Relaxed structures: P4mm PbTiO3(100) on F-43m GaSb(110)

3 cells of PbTiO3(100) on 2 of GaSb(110), with [001] along [1-10]; the film is strained by +4.6% and +4.5% in the plane and −3.2% along its normal. The learned potential PET-MAD placed the film on the substrate, for up to three pairs of terminations. DFT then relaxed up to 6 Å on each side of the interface, with the rest of the substrate held and the rest of the film rigid, and the same atoms of each slab alone.

The strained slab of P4mm PbTiO3(100) alone (45 O, 15 Pb and 15 Ti atoms), relaxed in r2SCAN+rVV10:
75
Lattice="4.3202 0 0 0 12.2194 0 0 0 30.24" pbc="T T F"
O 2.048 9.626 6.622
O 2.107 1.37 6.704
O 2.095 5.276 6.667
O 0.043 7.545 6.66
O 0.008 3.385 6.838
Ti 1.781 7.827 6.792
O 0.033 11.663 6.829
Ti 1.776 3.438 6.87
Ti 1.761 11.7 6.864
Pb 3.868 5.582 8.155
Pb 3.811 1.511 8.472
O 2.138 7.562 8.537
O 2.14 3.362 8.649
O 2.151 11.558 8.637
Pb 3.788 9.704 8.699
O 2.056 1.371 10.54
O 4.312 3.5 10.528
Ti 1.734 3.647 10.529
O 2.058 5.517 10.511
O 0.01 7.583 10.487
Ti 1.753 7.588 10.511
O 2.141 9.516 10.484
O 4.297 11.569 10.495
Ti 1.742 11.76 10.547
Pb 3.714 1.563 12.385
O 2.176 3.413 12.387
Pb 3.714 5.636 12.385
O 2.176 7.486 12.387
Pb 3.714 9.709 12.385
O 2.176 11.559 12.387
O 2.093 1.391 14.274
O 4.309 3.419 14.275
Ti 1.742 3.587 14.272
O 2.093 5.464 14.274
O 4.309 7.492 14.275
Ti 1.742 7.66 14.272
O 2.093 9.537 14.274
O 4.309 11.565 14.275
Ti 1.742 11.733 14.272
Pb 3.714 1.563 16.157
O 2.176 3.413 16.16
Pb 3.714 5.636 16.157
O 2.176 7.486 16.16
Pb 3.714 9.709 16.157
O 2.176 11.559 16.16
O 2.093 1.391 18.046
O 4.309 3.419 18.047
Ti 1.742 3.587 18.044
O 2.093 5.464 18.046
O 4.309 7.492 18.047
Ti 1.742 7.66 18.044
O 2.093 9.537 18.046
O 4.309 11.565 18.047
Ti 1.742 11.733 18.044
Pb 3.693 1.552 19.889
O 2.187 3.417 19.915
Pb 3.693 5.625 19.889
O 2.187 7.49 19.915
Pb 3.693 9.698 19.889
O 2.187 11.564 19.915
O 2.127 1.407 21.817
O 2.127 5.48 21.817
O 2.127 9.554 21.817
O 4.291 3.383 21.859
Ti 1.741 3.539 21.86
O 4.291 7.456 21.859
Ti 1.741 7.612 21.86
O 4.291 11.529 21.859
Ti 1.741 11.685 21.86
Pb 3.582 1.64 23.585
O 2.196 3.432 23.643
Pb 3.582 5.713 23.585
O 2.196 7.505 23.643
Pb 3.582 9.786 23.585
O 2.196 11.578 23.643

The interface (22 Ga, 45 O, 15 Pb, 22 Sb and 15 Ti atoms), relaxed in r2SCAN+rVV10:
119
Lattice="4.3202 0 0 0 12.2194 0 0 0 56" pbc="T T F"
Sb 2.155 1.736 6.881
Sb 2.155 7.846 6.881
Ga 4.313 0.458 7.66
Ga 4.313 6.568 7.66
Ga 2.165 3.026 9.218
Ga 2.165 9.136 9.218
Sb 0.003 4.568 9.346
Sb 0.003 10.677 9.346
Ga 0.003 0.015 11.489
Sb 2.163 1.552 11.453
Ga 0.003 6.124 11.489
Sb 2.163 7.662 11.453
Ga 2.16 3.055 13.635
Sb 0 4.582 13.635
Ga 2.16 9.165 13.635
Sb 0 10.692 13.635
Ga 0 0 15.795
Sb 2.16 1.527 15.795
Ga 0 6.11 15.795
Sb 2.16 7.637 15.795
Ga 2.16 3.055 17.955
Sb 0 4.582 17.955
Ga 2.16 9.165 17.955
Sb 0 10.692 17.955
Ga 0 0 20.115
Sb 2.16 1.527 20.115
Ga 0 6.11 20.115
Sb 2.16 7.637 20.115
Ga 2.16 3.055 22.275
Sb 0 4.582 22.275
Ga 2.16 9.165 22.275
Sb 0 10.692 22.275
Sb 2.151 1.52 24.444
Ga 4.314 6.133 24.422
Ga 4.311 12.212 24.431
Sb 2.154 7.677 24.478
Sb 4.305 4.509 26.532
Sb 4.311 10.716 26.641
Ga 2.146 2.964 26.672
Ga 2.151 9.157 26.716
Ga 4.276 6.473 28.236
Ga 4.302 0.506 28.35
Sb 2.118 7.762 29.003
Sb 2.14 1.822 29.104
O 2.471 1.326 32.14
O 2.481 5.466 32.117
Pb 3.859 3.657 32.163
Pb 3.847 7.73 32.168
O 2.494 9.575 32.156
Pb 3.855 11.732 32.196
O 0.26 1.32 33.925
Ti 2.031 1.472 33.92
O 2.42 3.424 33.942
O 0.259 5.392 33.903
Ti 2.029 5.557 33.909
O 0.258 9.508 33.935
Ti 2.03 9.633 33.944
O 2.404 7.507 33.959
O 2.429 11.575 34
O 2.48 1.377 35.862
Pb 3.98 3.563 35.879
O 2.473 5.442 35.85
Pb 3.984 7.637 35.888
O 2.48 9.503 35.867
Pb 4 11.726 35.893
O 0.284 1.365 37.735
Ti 2.036 1.533 37.731
O 2.387 3.41 37.733
O 0.284 5.438 37.735
Ti 2.036 5.606 37.731
O 2.387 7.483 37.733
O 0.284 9.511 37.735
Ti 2.036 9.679 37.731
O 2.387 11.556 37.733
O 2.47 1.359 39.619
Pb 4.008 3.582 39.617
O 2.47 5.432 39.619
Pb 4.008 7.655 39.617
O 2.47 9.505 39.619
Pb 4.008 11.728 39.617
O 0.284 1.365 41.507
Ti 2.036 1.533 41.504
O 2.387 3.41 41.505
O 0.284 5.438 41.507
Ti 2.036 5.606 41.504
O 2.387 7.483 41.505
O 0.284 9.511 41.507
Ti 2.036 9.679 41.504
O 2.387 11.556 41.505
O 2.47 1.359 43.391
Pb 4.008 3.582 43.389
O 2.47 5.432 43.391
Pb 4.008 7.655 43.389
O 2.47 9.505 43.391
Pb 4.008 11.728 43.389
Ti 2.033 1.546 45.245
Ti 2.033 5.619 45.245
Ti 2.033 9.692 45.245
O 0.286 1.427 45.263
O 2.382 3.413 45.262
O 0.286 5.5 45.263
O 2.382 7.486 45.262
O 0.286 9.573 45.263
O 2.382 11.559 45.262
O 2.437 1.364 47.16
O 2.437 5.437 47.16
O 2.437 9.51 47.16
Pb 4.071 3.548 47.326
Pb 4.071 7.621 47.326
Pb 4.071 11.694 47.326
Ti 2.045 1.528 48.925
Ti 2.045 5.601 48.925
Ti 2.045 9.674 48.925
O 0.302 1.413 48.987
O 0.302 5.487 48.987
O 0.302 9.56 48.987
O 2.351 3.382 49.083
O 2.351 7.455 49.083
O 2.351 11.528 49.083

The strained slab of P4mm PbTiO3(100) alone (45 O, 15 Pb and 15 Ti atoms), relaxed in r2SCAN+rVV10:
75
Lattice="4.3202 0 0 0 12.2194 0 0 0 30.24" pbc="T T F"
O 2.479 1.378 6.647
O 2.479 5.451 6.647
O 2.48 9.525 6.648
Pb 3.885 3.687 6.708
Pb 3.886 7.759 6.708
Pb 3.886 11.833 6.708
O 0.265 1.324 8.426
Ti 2.042 1.498 8.43
O 0.265 5.397 8.426
Ti 2.042 5.571 8.43
O 0.265 9.471 8.425
Ti 2.042 9.645 8.43
O 2.429 3.43 8.481
O 2.429 7.503 8.481
O 2.429 11.576 8.481
O 2.485 1.371 10.371
Pb 3.994 3.58 10.407
O 2.485 5.444 10.371
Pb 3.994 7.653 10.406
O 2.485 9.517 10.371
Pb 3.994 11.726 10.406
O 0.288 1.371 12.247
Ti 2.041 1.539 12.243
O 2.392 3.416 12.246
O 0.288 5.444 12.247
Ti 2.041 5.612 12.243
O 2.392 7.489 12.246
O 0.288 9.517 12.247
Ti 2.041 9.685 12.243
O 2.392 11.562 12.246
O 2.475 1.364 14.131
Pb 4.013 3.587 14.129
O 2.475 5.437 14.131
Pb 4.013 7.661 14.129
O 2.475 9.51 14.131
Pb 4.013 11.734 14.129
O 0.288 1.371 16.019
Ti 2.041 1.539 16.016
O 2.392 3.416 16.018
O 0.288 5.444 16.019
Ti 2.041 5.612 16.016
O 2.392 7.489 16.018
O 0.288 9.517 16.019
Ti 2.041 9.685 16.016
O 2.392 11.562 16.018
O 2.475 1.364 17.903
Pb 4.013 3.587 17.901
O 2.475 5.437 17.903
Pb 4.013 7.661 17.901
O 2.475 9.51 17.903
Pb 4.013 11.734 17.901
O 0.291 1.432 19.776
Ti 2.038 1.552 19.757
O 2.387 3.419 19.774
O 0.291 5.505 19.776
Ti 2.038 5.625 19.757
O 2.387 7.492 19.774
O 0.291 9.579 19.776
Ti 2.038 9.698 19.757
O 2.387 11.565 19.774
O 2.442 1.37 21.673
O 2.442 5.443 21.673
O 2.442 9.516 21.673
Pb 4.076 3.553 21.838
Pb 4.076 7.626 21.838
Pb 4.076 11.7 21.838
Ti 2.05 1.533 23.437
Ti 2.05 5.606 23.437
Ti 2.05 9.68 23.437
O 0.306 1.419 23.499
O 0.306 5.492 23.499
O 0.306 9.565 23.499
O 2.356 3.387 23.595
O 2.356 7.46 23.595
O 2.356 11.534 23.595
